Relaxed point defects in Ba3SrO4 (Pm-3m)

Each is one defect in a periodic cell, named by the atoms that it adds and removes. Nearby atoms may have rearranged, and its site needn't be the most stable one. Unless it was free, the lattice is the bulk crystal's, which may come from another functional.

Ba in place of one O atom (Ba19O23Sr6, charge -2), loosely relaxed in r2SCAN:
48
Lattice="-5.4619 -5.4619 5.4619 -5.4619 5.4619 5.4619 -5.4619 0 -10.9238" pbc="T T T"
O -5.547 -0.051 -8.244
Ba -8.158 -2.737 -5.696
O -8.235 0.032 -5.547
Sr -5.468 -0.009 -5.468
Ba -8.222 2.722 -5.478
Sr -10.86 -5.391 -5.397
Sr -10.862 -0.082 -5.401
O -11.01 0.033 -2.773
Ba -10.93 2.723 -2.754
Ba -8.204 -2.75 -2.748
Ba -11.164 -2.74 -2.714
O -5.396 0.033 -2.707
Ba -2.705 -0.01 -2.705
Ba -8.201 0.211 -2.741
O -8.2 2.728 -2.738
Ba -5.471 2.721 -2.727
Sr -5.538 -0.082 -0.078
O -13.698 -0.047 -0.086
O -10.856 2.721 -0.09
Sr -10.932 -0.009 -0.004
O -2.755 -0.012 -0.008
Ba -8.185 2.72 0.002
O -5.482 2.731 -0.009
O -11.012 -2.738 0.07
O -5.391 -2.735 0.055
O -8.174 0.03 0.067
O -8.174 5.412 0.067
Ba -8.245 -2.742 0.221
Ba -5.472 -2.744 2.723
Ba -13.666 -0.218 2.723
O -5.471 -0.029 2.722
Ba -2.773 -0.003 2.688
Ba -10.702 2.722 2.695
O -8.126 2.723 2.737
Ba -5.47 2.72 2.723
O -2.815 2.723 2.71
O -8.185 -2.739 2.795
O -10.859 -0.052 2.751
Ba -8.169 -0.005 2.756
O -5.55 -2.739 5.389
Sr -10.999 0.071 5.39
Ba -8.244 -2.744 5.453
O -8.208 -0.012 5.453
Ba -8.156 2.719 5.456
O -5.461 2.722 5.452
Ba -8.238 -0.012 8.148
O -8.217 2.723 8.115
O -10.933 0.006 8.177

Ba in place of one O atom (Ba19O23Sr6, charge +3, atomic moments summing to 0.3 μB), loosely relaxed in r2SCAN:
48
Lattice="-5.4619 -5.4619 5.4619 -5.4619 5.4619 5.4619 -5.4619 0 -10.9238" pbc="T T T"
O -5.465 0.133 -8.41
Sr -5.359 0.472 -5.99
Ba -8.54 -3.058 -5.772
Sr -10.596 0.001 -5.502
O -2.984 0.034 -5.52
Ba -8.204 2.718 -5.466
O -7.94 -0.131 -5.388
O -10.882 2.789 -5.427
Ba -6.469 -1.545 -3.934
O -10.977 0.095 -3.072
Ba -11.02 -2.554 -2.87
O -13.574 -2.775 -2.714
Ba -2.828 -0.061 -2.674
Ba -5.468 2.648 -2.681
Ba -10.998 2.77 -2.65
O -8.24 2.767 -2.673
O -5.498 0.006 -2.372
Ba -8.497 0.326 -2.365
O -10.927 -2.647 -0.123
O -13.759 -0.101 -0.083
O -10.924 2.385 -0.065
O -2.795 0.015 0.01
Ba -8.2 -2.674 0.108
Sr -5.406 0.014 0.067
O -5.53 2.71 0.068
O -5.621 -2.416 0.19
Sr -11.01 -0.071 0.201
O -8.449 0.013 0.161
Ba -8.29 2.72 0.178
O -8.218 -2.816 2.716
Ba -5.494 -2.841 2.67
O -11.106 -0.207 2.678
Ba -13.686 -0.138 2.673
Ba -2.737 -0.014 2.664
Ba -8.002 -0.182 2.792
O -8.104 2.697 2.799
Ba -5.424 2.651 2.78
O -5.39 -0.011 2.906
Ba -10.382 2.001 3.541
O -8.854 0.228 5.293
Ba -8.213 -2.783 5.408
O -5.573 -2.469 5.42
Sr -5.477 5.306 5.407
Ba -7.997 2.738 5.595
Sr -11.157 -0.341 5.651
Ba -8.252 -0.098 7.984
O -10.975 -0.071 8.249
O -8.204 2.668 8.201

Ba in place of one O atom (Ba19O23Sr6, charge -1, atomic moments summing to 0.6 μB), loosely relaxed in r2SCAN:
48
Lattice="-5.4619 -5.4619 5.4619 -5.4619 5.4619 5.4619 -5.4619 0 -10.9238" pbc="T T T"
O -5.537 -0.046 -8.247
Ba -8.155 -2.736 -5.746
O -8.233 0.03 -5.536
Sr -5.465 -0.01 -5.461
Ba -8.221 2.725 -5.472
Sr -10.854 -5.416 -5.403
Sr -10.859 -0.067 -5.408
O -10.999 0.031 -2.78
Ba -10.921 2.724 -2.753
Ba -11.209 -2.738 -2.707
Ba -8.202 -2.743 -2.746
O -5.406 0.031 -2.731
Ba -2.704 -0.016 -2.704
Ba -8.199 0.219 -2.737
O -8.199 2.723 -2.737
Ba -5.477 2.723 -2.719
Sr -5.526 -0.065 -0.074
O -13.697 -0.042 -0.074
O -10.962 -2.737 0.022
O -5.457 -2.737 0.002
Sr -10.926 -0.009 -0.001
O -2.796 -0.009 -0.009
O -10.903 2.718 -0.036
Ba -8.175 2.722 -0.004
O -5.48 2.727 -0.013
O -8.193 0.027 0.059
O -8.195 5.416 0.059
Ba -8.241 -2.741 0.268
Ba -5.467 -2.738 2.721
Ba -13.663 -0.235 2.728
O -10.868 -0.047 2.727
O -5.472 -0.033 2.728
Ba -2.774 -0.004 2.688
Ba -10.649 2.723 2.698
O -8.128 2.721 2.746
Ba -5.466 2.724 2.723
O -2.805 2.721 2.703
O -8.176 -2.741 2.79
Ba -8.166 -0.004 2.759
Ba -8.246 -2.739 5.431
O -5.488 -2.744 5.441
Sr -10.989 0.046 5.394
O -8.246 -0.007 5.453
Ba -8.146 2.723 5.477
O -5.46 2.725 5.458
Ba -8.235 -0.017 8.149
O -8.22 2.721 8.12
O -10.934 0.018 8.175

Sr in place of one O atom (Ba18O23Sr7, charge +2), loosely relaxed in r2SCAN:
48
Lattice="-5.4619 -5.4619 5.4619 -5.4619 5.4619 5.4619 -5.4619 0 -10.9238" pbc="T T T"
O -5.423 0.09 -8.474
O -8.165 2.644 -8.137
Sr -5.11 0.614 -6.135
Ba -8.548 -3.103 -5.61
O -8.076 -0.059 -5.496
Sr -10.688 0.028 -5.512
O -2.869 0.057 -5.525
O -10.933 2.742 -5.43
Ba -8.203 2.654 -5.43
Sr -6.498 -1.234 -4.246
O -10.974 0.102 -3.041
Ba -11.063 -2.498 -2.882
Ba -2.802 -0.08 -2.693
Ba -5.46 2.593 -2.679
O -13.66 2.668 -2.652
Ba -11.005 2.732 -2.604
O -8.237 2.712 -2.641
O -5.583 -0.12 -2.411
Ba -8.461 0.194 -2.338
O -13.757 -0.152 -0.081
O -10.917 -2.589 -0.041
O -2.824 -0.027 -0.014
O -5.539 2.71 0.043
Ba -8.105 -2.607 0.139
Sr -5.367 -0.028 0.084
O -10.993 2.455 0.074
O -5.487 -2.532 0.172
Sr -10.986 -0.05 0.246
O -8.483 0.03 0.186
Ba -8.273 2.74 0.156
Ba -13.602 -0.179 2.618
O -8.228 -2.831 2.745
Ba -5.486 -2.82 2.736
Ba -2.719 -0.061 2.697
O -11.004 -0.182 2.783
O -5.428 -0.016 2.805
O -8.156 2.671 2.817
Ba -5.448 2.66 2.755
Ba -8.097 -0.125 2.85
Ba -10.639 2.313 3.232
Ba -8.208 -2.774 5.449
O -5.583 -2.447 5.434
O -8.663 0.029 5.428
Sr -5.527 5.223 5.422
Sr -11.051 -0.258 5.55
Ba -8.109 2.635 5.59
Ba -8.258 -0.101 8.096
O -10.999 -0.065 8.24

Sr in place of one O atom (Ba18O23Sr7, charge +4), loosely relaxed in r2SCAN:
48
Lattice="-5.4619 -5.4619 5.4619 -5.4619 5.4619 5.4619 -5.4619 0 -10.9238" pbc="T T T"
O -5.413 -0.12 -7.922
Ba -7.972 -3.086 -5.997
Ba -8.274 2.758 -5.469
Sr -5.507 -0.042 -5.363
O -10.528 -2.825 -5.074
O -8.06 -0.213 -5.107
Sr -9.171 -1.588 -3.66
Ba -10.899 2.748 -2.838
O -8.217 3.103 -2.795
O -10.65 -0.176 -2.665
Ba -11.493 -3.126 -2.565
O -5.399 -0.067 -2.585
Ba -2.722 0.036 -2.648
Ba -7.787 0.709 -2.408
Sr -10.794 -0.05 -0.126
O -5.509 2.477 -0.088
O -10.93 -2.932 -0.011
O -5.488 -2.784 0.043
O -13.413 -0.113 0.028
O -8.099 -0.097 -0.033
Sr -5.501 -0.065 0.02
Sr -16.372 -0.006 -0.011
O -10.885 2.519 -0.017
Ba -8.221 -2.776 0.079
O -2.469 0.032 0.148
Ba -8.211 2.928 0.065
O -8.208 -2.694 2.585
O -2.985 2.635 2.643
Ba -5.512 -2.785 2.704
Ba -10.821 -2.518 2.68
Ba -2.866 -0.15 2.743
Ba -13.636 0.045 2.716
Ba -8.168 0.063 2.686
Ba -10.853 2.725 2.674
O -8.391 2.79 2.653
Ba -5.553 2.774 2.663
O -5.459 -0.051 2.871
O -10.892 0.058 2.949
Sr -5.625 0.123 5.316
Ba -8.348 -2.783 5.39
O -8.062 -0.07 5.443
Sr -10.931 0.122 5.404
O -5.448 2.607 5.442
Ba -8.228 2.768 5.391
O -13.431 0.033 5.548
Ba -8.194 -0.135 8.05
O -8.223 2.631 7.979
O -10.8 0.003 8.436

Sr in place of one O atom (Ba18O23Sr7, charge -2), loosely relaxed in r2SCAN:
48
Lattice="-5.4619 -5.4619 5.4619 -5.4619 5.4619 5.4619 -5.4619 0 -10.9238" pbc="T T T"
O -5.531 -0.046 -8.242
Ba -8.174 -2.741 -5.612
O -8.236 0.023 -5.534
Sr -5.476 -0.01 -5.469
Ba -8.212 2.719 -5.473
Sr -10.87 -5.409 -5.406
Sr -10.875 -0.071 -5.411
O -10.993 0.023 -2.772
Ba -10.931 2.72 -2.754
Ba -11.079 -2.743 -2.721
Sr -8.209 -2.743 -2.735
O -5.413 0.024 -2.707
Ba -2.723 -0.015 -2.726
Ba -8.201 0.133 -2.744
O -8.205 2.72 -2.738
Ba -5.482 2.72 -2.734
Sr -5.535 -0.074 -0.072
O -13.698 -0.045 -0.073
O -10.871 2.72 -0.083
O -5.399 -2.741 0.042
Sr -10.937 -0.009 -0.009
O -8.176 0.022 0.048
O -2.753 -0.011 -0.013
Ba -8.194 2.72 -0.004
O -5.477 2.724 -0.001
O -8.179 5.417 0.047
O -10.997 -2.737 0.056
Ba -8.233 -2.744 0.133
O -8.192 -2.742 2.735
Ba -5.475 -2.742 2.716
Ba -13.665 -0.155 2.719
O -10.875 -0.045 2.748
Ba -8.186 -0.008 2.737
O -5.474 -0.017 2.727
Ba -2.761 -0.009 2.698
Ba -10.791 2.721 2.693
O -8.177 2.719 2.746
Ba -5.474 2.719 2.716
O -2.77 2.72 2.698
Ba -8.24 -2.743 5.443
O -5.549 -2.743 5.391
Sr -10.999 0.048 5.393
O -8.21 -0.012 5.45
O -5.469 2.718 5.436
Ba -8.169 2.72 5.461
O -10.934 -0.006 8.178
Ba -8.222 -0.014 8.16
O -8.218 2.72 8.17

Sr in place of one O atom (Ba18O23Sr7, charge -4), loosely relaxed in r2SCAN:
48
Lattice="-5.4619 -5.4619 5.4619 -5.4619 5.4619 5.4619 -5.4619 0 -10.9238" pbc="T T T"
Sr -5.789 0.35 -10.485
O -5.634 0.062 -7.985
Ba -8.132 -2.603 -5.461
Sr -5.444 -0.008 -5.484
O -2.902 0.018 -5.472
Sr -10.883 -0.101 -5.359
O -8.288 -0.041 -5.418
Ba -8.203 2.518 -5.434
O -10.794 0.02 -2.867
O -5.454 -0.007 -2.793
Ba -2.783 0.017 -2.763
Ba -10.878 2.755 -2.784
Ba -8.141 0 -2.708
O -8.169 -2.676 -2.615
Ba -10.919 -2.649 -2.584
O -8.141 2.682 -2.646
O -5.45 -2.789 -0.066
Sr -13.439 -0.023 -0.023
O -8.076 0.007 0.024
Sr -5.451 0.004 0.02
O -2.826 0.002 -0.026
O -5.463 2.574 -0.04
O -10.785 2.757 -0.022
Ba -8.102 2.791 0.024
O -10.811 -2.867 0.052
Ba -8.129 -2.747 0.051
Sr -10.576 0.111 0.056
O -5.449 -0.116 2.547
O -2.7 -2.667 2.641
O -10.73 0.009 2.638
O -2.725 2.673 2.647
Ba -10.95 -2.684 2.667
Ba -10.958 2.712 2.654
O -8.155 2.767 2.749
Ba -5.375 -2.928 2.828
O -8.135 -2.716 2.773
Ba -8.05 0.036 2.762
Ba -2.849 0.001 2.823
Ba -13.646 0.001 2.854
Ba -5.381 2.953 2.9
Sr -10.922 0.078 5.281
O -8.424 -0.006 5.383
O -5.658 2.265 5.437
Ba -8.216 2.745 5.446
Ba -8.313 -2.683 5.466
O -5.638 -2.623 5.53
O -11.157 -0.003 7.589
Ba -8.128 0.03 7.969

Sr in place of one O atom (Ba18O23Sr7, charge +3, atomic moments summing to 0.3 μB), relaxed in r2SCAN:
48
Lattice="-5.4619 -5.4619 5.4619 -5.4619 5.4619 5.4619 -5.4619 0 -10.9238" pbc="T T T"
O -5.427 0.132 -8.396
O -8.102 2.663 -8.155
Sr -5.334 0.493 -5.991
Ba -8.546 -3.085 -5.723
Sr -10.671 0.013 -5.497
O -2.988 0.074 -5.543
O -7.958 -0.093 -5.448
Ba -8.22 2.692 -5.442
O -10.909 2.769 -5.41
Sr -6.604 -1.395 -4.087
O -10.944 0.1 -3.035
Ba -11.021 -2.547 -2.855
Ba -2.792 -0.067 -2.703
Ba -5.451 2.615 -2.682
O -13.661 2.66 -2.684
Ba -11.013 2.754 -2.611
O -8.244 2.765 -2.641
O -5.58 -0.139 -2.455
Ba -8.461 0.303 -2.349
O -10.908 -2.632 -0.087
O -13.742 -0.119 -0.058
O -2.838 -0.022 -0.023
O -5.543 2.716 0.03
Ba -8.162 -2.66 0.109
O -5.534 -2.533 0.134
Sr -5.384 -0.033 0.054
O -11.005 2.478 0.103
O -8.493 0.036 0.155
Ba -8.27 2.765 0.179
Sr -11.002 -0.056 0.251
O -8.221 -2.818 2.697
Ba -5.497 -2.828 2.68
Ba -13.652 -0.141 2.677
Ba -2.739 -0.043 2.659
Ba -5.424 2.663 2.744
O -11.04 -0.18 2.792
Ba -8.047 -0.144 2.814
O -5.401 -0.018 2.844
O -8.1 2.672 2.823
Ba -10.515 2.256 3.262
Ba -8.185 -2.776 5.426
O -5.558 -2.463 5.434
O -8.678 0.058 5.384
Sr -5.511 5.26 5.437
Sr -11.042 -0.259 5.552
Ba -8.063 2.647 5.59
Ba -8.238 -0.116 8.048
O -10.974 -0.055 8.268

Sr in place of one O atom (Ba18O23Sr7, charge -1, atomic moments summing to 0.5 μB), loosely relaxed in r2SCAN:
48
Lattice="-5.4619 -5.4619 5.4619 -5.4619 5.4619 5.4619 -5.4619 0 -10.9238" pbc="T T T"
O -5.528 -0.039 -8.237
Ba -8.174 -2.734 -5.658
O -8.228 0.026 -5.525
Sr -5.472 -0.011 -5.467
Ba -8.219 2.726 -5.467
Sr -10.869 -5.43 -5.409
Sr -10.875 -0.062 -5.418
O -10.989 0.025 -2.771
Ba -10.92 2.725 -2.757
Sr -8.204 -2.757 -2.744
Ba -11.128 -2.737 -2.721
O -5.42 0.017 -2.719
Ba -2.717 -0.014 -2.722
Ba -8.202 0.139 -2.741
O -8.203 2.724 -2.739
Ba -5.486 2.714 -2.732
O -13.692 -0.037 -0.07
Sr -5.527 -0.049 -0.071
O -10.961 -2.739 0.014
O -5.451 -2.731 -0.001
Sr -10.933 -0.012 -0.005
O -8.185 0.016 0.043
O -2.768 -0.013 -0.012
O -10.911 2.717 -0.04
Ba -8.188 2.713 -0.009
O -5.477 2.732 -0.006
O -8.185 5.414 0.038
Ba -8.235 -2.748 0.177
O -8.187 -2.738 2.718
Ba -5.471 -2.743 2.716
O -2.757 -2.746 2.724
Ba -13.67 -0.154 2.716
O -10.884 -0.048 2.744
Ba -8.18 0.001 2.742
O -5.475 -0.024 2.735
Ba -2.768 -0.008 2.695
Ba -10.74 2.715 2.696
Ba -5.472 2.719 2.715
O -2.753 2.716 2.69
O -8.191 2.723 2.754
Ba -8.245 -2.743 5.421
O -5.5 -2.75 5.435
Sr -10.987 0.044 5.402
O -8.221 -0.012 5.448
O -5.471 2.716 5.439
Ba -8.162 2.717 5.484
O -10.936 0 8.187
Ba -8.229 -0.023 8.152

Sr in place of one O atom (Ba18O23Sr7, charge -3, atomic moments summing to 0.4 μB), loosely relaxed in r2SCAN:
48
Lattice="-5.4619 -5.4619 5.4619 -5.4619 5.4619 5.4619 -5.4619 0 -10.9238" pbc="T T T"
Sr -5.748 0.203 -10.591
O -5.61 0.037 -8.064
Sr -5.43 0.003 -5.48
O -2.851 0.015 -5.468
Ba -8.154 -2.589 -5.444
Sr -10.89 -0.05 -5.383
O -8.275 -0.022 -5.44
Ba -8.196 2.542 -5.431
O -10.811 0.008 -2.931
O -5.439 -0.009 -2.836
Ba -2.763 0.016 -2.762
Ba -8.148 0.005 -2.719
Ba -10.898 2.729 -2.743
Ba -10.914 -2.674 -2.639
O -8.173 -2.676 -2.621
O -8.161 2.69 -2.638
O -10.824 -2.831 0.032
O -5.452 -2.79 -0.047
Ba -8.137 -2.74 0.043
Sr -13.462 -0.016 -0.015
O -8.137 0.008 0.026
Sr -5.467 0.021 0.036
O -2.796 0.011 -0.024
O -5.464 2.584 -0.032
O -10.804 2.761 -0.008
Ba -8.12 2.773 0.03
Sr -10.627 0.06 0.068
O -5.453 -0.053 2.539
Ba -10.963 -2.697 2.678
O -2.724 -2.677 2.664
O -10.757 0.001 2.688
Ba -10.967 2.714 2.668
O -2.735 2.686 2.669
Ba -5.398 -2.86 2.813
O -8.155 -2.72 2.765
Ba -8.081 0.023 2.77
Ba -2.815 0.002 2.797
O -8.167 2.758 2.756
Ba -5.404 2.867 2.837
Ba -13.663 0.007 2.862
Sr -10.913 0.076 5.347
O -8.355 0.004 5.423
O -5.604 2.402 5.442
Ba -8.278 -2.701 5.468
O -5.613 -2.661 5.496
Ba -8.211 2.748 5.462
O -11.068 -0.006 7.71
Ba -8.142 0.015 8.007
